Relaxed structures: Fm-3m ScSe(100) on P6/mmm CoSn(0001)

5 cells of ScSe(100) on 3 of CoSn(0001), with [001] along [11-20]; the film is strained by −0.3% and −4.1% in the plane and +0.8% along its normal. The learned potential PET-MAD placed the film on the substrate, for up to three pairs of terminations. DFT then relaxed up to 6 Å on each side of the interface, with the rest of the substrate held and the rest of the film rigid, and the same atoms of each slab alone.

The interface (27 Co, 25 Sc, 25 Se and 27 Sn atoms), relaxed in r2SCAN+rVV10:
104
Lattice="5.2309 0 0 -2.6155 13.5904 0 0 0 38.4" pbc="T T F"
Sn 2.616 1.513 6.892
Sn 0 3.023 6.891
Sn 0.001 6.043 6.892
Sn 2.615 7.553 6.891
Sn 2.616 10.573 6.892
Sn 0 12.083 6.891
Co 2.614 0.002 9.029
Sn 5.229 0 8.991
Co 1.306 2.264 9.029
Co 3.922 2.268 9.03
Co -0.002 4.532 9.029
Sn 2.613 4.53 8.991
Co 1.306 6.798 9.03
Co 3.921 6.794 9.029
Sn -0.002 9.06 8.991
Co 2.614 9.062 9.029
Co -1.309 11.329 9.03
Co 1.306 11.324 9.029
Sn 2.617 1.511 11.109
Sn 0.001 3.023 11.11
Sn 0.001 6.041 11.109
Sn 2.616 7.553 11.11
Sn 2.617 10.571 11.109
Sn 0 12.083 11.11
Sn 0.026 0.001 13.197
Co 2.651 0.001 13.208
Co 1.326 2.261 13.211
Co 3.935 2.26 13.184
Co -0.017 4.525 13.196
Sn 2.603 4.53 13.2
Co 1.277 6.797 13.196
Co 3.893 6.794 13.195
Sn -0.012 9.062 13.201
Co 2.598 9.068 13.196
Co -1.29 11.331 13.211
Co 1.321 11.332 13.184
Sn 2.689 1.507 15.275
Sn -0.001 2.997 15.259
Sn -0.077 6.029 15.258
Sn 2.539 7.561 15.258
Sn 2.615 10.593 15.259
Sn 0.075 12.084 15.274
Sn 0.17 -0.001 17.329
Co 1.364 2.295 17.292
Co -0.053 4.518 17.325
Sn 2.551 4.543 17.299
Co 1.211 6.801 17.339
Co 3.825 6.787 17.339
Sn -0.064 9.045 17.298
Co 2.563 9.071 17.325
Co -1.25 11.293 17.292
Co 2.747 -0.001 17.401
Co 3.983 2.252 17.43
Co 1.368 11.337 17.428
Sc 1.24 2.611 19.533
Sc -0.81 5.559 19.485
Sc 1.804 8.025 19.485
Sc -1.377 10.971 19.532
Sc 0.984 13.586 19.658
Se 3.907 2.677 20.442
Se 1.29 10.903 20.442
Se 1.66 5.382 20.512
Se -0.957 8.199 20.512
Se -1.498 13.586 20.57
Se 1.385 2.71 23.182
Sc 4 2.706 23.173
Sc 1.451 5.426 23.205
Se 4.066 5.428 23.181
Sc -1.164 8.154 23.204
Se 1.451 8.152 23.18
Se -1.231 10.869 23.182
Sc 1.384 10.873 23.173
Se 1.342 13.585 23.188
Sc -1.275 13.585 23.257
Sc 1.403 2.714 25.955
Se 4.019 2.714 25.955
Se 1.403 5.432 25.955
Sc 4.019 5.432 25.955
Se -1.212 8.15 25.955
Sc 1.403 8.15 25.955
Sc -1.212 10.868 25.955
Se 1.403 10.868 25.955
Se -1.212 13.586 25.955
Sc 1.403 13.586 25.955
Se 1.398 2.701 28.607
Se 4.014 5.419 28.607
Se 1.398 8.137 28.607
Se -1.217 10.855 28.607
Se 1.398 13.573 28.607
Sc 4.015 2.7 28.808
Sc 1.4 5.418 28.808
Sc -1.216 8.137 28.808
Sc 1.4 10.855 28.808
Sc -1.216 13.573 28.808
Sc 1.396 2.707 31.183
Sc 4.012 5.425 31.183
Sc 1.396 8.143 31.183
Sc -1.219 10.861 31.183
Sc 1.396 13.579 31.183
Se 4.011 2.705 31.609
Se 1.395 5.423 31.609
Se -1.22 8.142 31.609
Se 1.395 10.86 31.609
Se -1.22 13.578 31.609

The strained slab of Fm-3m ScSe(100) alone (25 Sc and 25 Se atoms), relaxed in r2SCAN+rVV10:
50
Lattice="5.2309 0 0 -2.6155 13.5904 0 0 0 25.6" pbc="T T F"
Se 4.013 2.709 6.995
Se 1.397 5.427 6.995
Se -1.218 8.145 6.995
Se 1.397 10.863 6.995
Se -1.218 13.581 6.995
Sc 1.397 2.709 7.519
Sc 4.013 5.427 7.519
Sc 1.397 8.145 7.519
Sc -1.218 10.863 7.519
Sc 1.397 13.581 7.519
Sc 4.014 2.709 9.789
Sc 1.399 5.427 9.789
Sc -1.217 8.145 9.789
Sc 1.399 10.864 9.789
Sc -1.217 13.582 9.789
Se 1.399 2.71 10.134
Se 4.014 5.427 10.134
Se 1.399 8.146 10.134
Se -1.216 10.864 10.134
Se 1.399 13.582 10.134
Sc 1.401 2.716 12.809
Se 4.016 2.716 12.809
Se 1.401 5.434 12.809
Sc 4.016 5.434 12.809
Se -1.215 8.152 12.809
Sc 1.401 8.152 12.809
Sc -1.215 10.87 12.809
Se 1.401 10.87 12.809
Se -1.215 13.588 12.809
Sc 1.401 13.588 12.809
Se 1.395 2.703 15.461
Se 4.011 5.421 15.461
Se 1.395 8.139 15.461
Se -1.22 10.857 15.461
Se 1.395 13.575 15.461
Sc 4.012 2.702 15.662
Sc 1.397 5.42 15.662
Sc -1.219 8.139 15.662
Sc 1.397 10.857 15.662
Sc -1.219 13.575 15.662
Sc 1.393 2.709 18.038
Sc 4.009 5.427 18.038
Sc 1.393 8.145 18.038
Sc -1.222 10.863 18.038
Sc 1.393 13.581 18.038
Se 4.008 2.707 18.464
Se 1.393 5.425 18.464
Se -1.223 8.143 18.464
Se 1.393 10.861 18.464
Se -1.223 13.58 18.464

The interface (27 Co, 25 Sc, 25 Se and 27 Sn atoms), relaxed in r2SCAN+rVV10:
104
Lattice="5.2309 0 0 -2.6155 13.5904 0 0 0 38.4" pbc="T T F"
Sn 5.227 0.007 6.735
Sn 2.612 4.537 6.735
Sn -0.004 9.068 6.735
Co 2.609 -0.001 7.025
Co 1.313 2.269 7.025
Co 3.917 2.27 7.024
Co -0.007 4.529 7.025
Co -1.303 6.799 7.025
Co 1.301 6.8 7.024
Co 2.608 9.059 7.025
Co -1.314 11.33 7.024
Co 1.313 11.329 7.025
Sn 2.616 1.51 9.037
Sn 0.001 3.021 9.036
Sn 0.001 6.04 9.037
Sn 2.616 7.551 9.036
Sn 2.616 10.57 9.037
Sn 0.001 12.081 9.036
Sn 0 0 11.123
Co 2.615 0 11.123
Co 1.308 2.265 11.123
Co 3.923 2.265 11.123
Co 0 4.53 11.123
Sn 2.616 4.53 11.123
Co -1.308 6.795 11.123
Co 1.308 6.795 11.123
Sn 0 9.06 11.123
Co 2.616 9.06 11.123
Co -1.308 11.325 11.123
Co 1.308 11.325 11.123
Sn 2.594 1.502 13.211
Sn -0.017 3.018 13.205
Sn 0.018 6.044 13.205
Sn 2.638 7.559 13.211
Sn 2.621 10.575 13.228
Sn -0.003 12.076 13.227
Co 2.632 0.002 15.297
Sn 5.228 0.002 15.331
Co 1.27 2.272 15.274
Co 3.883 2.269 15.258
Co 0.001 4.531 15.267
Sn 2.616 4.531 15.291
Co -1.27 6.79 15.275
Co 1.348 6.793 15.258
Sn 0.005 9.06 15.334
Co 2.601 9.06 15.298
Co -1.306 11.326 15.318
Co 1.31 11.326 15.304
Sn 2.555 1.571 17.366
Sn -0.068 3.016 17.356
Sn 0.068 6.044 17.357
Sn 2.677 7.492 17.368
Sn 2.633 10.54 17.426
Sn -0.012 12.115 17.426
Sc 1.517 0.436 19.881
Sc -1.515 8.66 19.875
Sc 3.974 3.088 20.024
Sc 1.268 6.007 20.022
Sc 1.31 11.341 20.04
Se 4.088 0.434 20.601
Se 1.36 3.208 20.634
Se 3.881 5.889 20.637
Se 1.147 8.659 20.6
Se -1.306 11.342 20.71
Se 1.348 0.476 23.255
Se 3.944 3.184 23.255
Se 1.295 5.913 23.256
Se -1.341 8.621 23.256
Se 1.311 11.344 23.275
Sc 3.966 0.465 23.36
Sc 1.33 3.202 23.357
Sc 3.908 5.895 23.358
Sc 1.271 8.631 23.36
Sc -1.305 11.344 23.387
Sc 1.311 0.473 26.07
Se 3.926 0.473 26.07
Se 1.311 3.191 26.07
Sc 3.926 3.191 26.07
Sc 1.311 5.909 26.07
Se 3.926 5.909 26.07
Sc -1.304 8.627 26.07
Se 1.311 8.627 26.07
Se -1.304 11.345 26.07
Sc 1.311 11.345 26.07
Se 1.306 0.46 28.722
Se 3.921 3.178 28.722
Se 1.306 5.896 28.722
Se -1.31 8.614 28.722
Se 1.306 11.332 28.722
Sc 3.923 0.46 28.923
Sc 1.307 3.178 28.923
Sc 3.923 5.896 28.923
Sc 1.307 8.614 28.923
Sc -1.308 11.332 28.923
Sc 1.304 0.466 31.298
Sc 3.919 3.184 31.298
Sc 1.304 5.902 31.298
Sc -1.312 8.62 31.298
Sc 1.304 11.338 31.298
Se 3.919 0.465 31.724
Se 1.303 3.183 31.724
Se 3.919 5.901 31.724
Se 1.303 8.619 31.724
Se -1.312 11.337 31.724
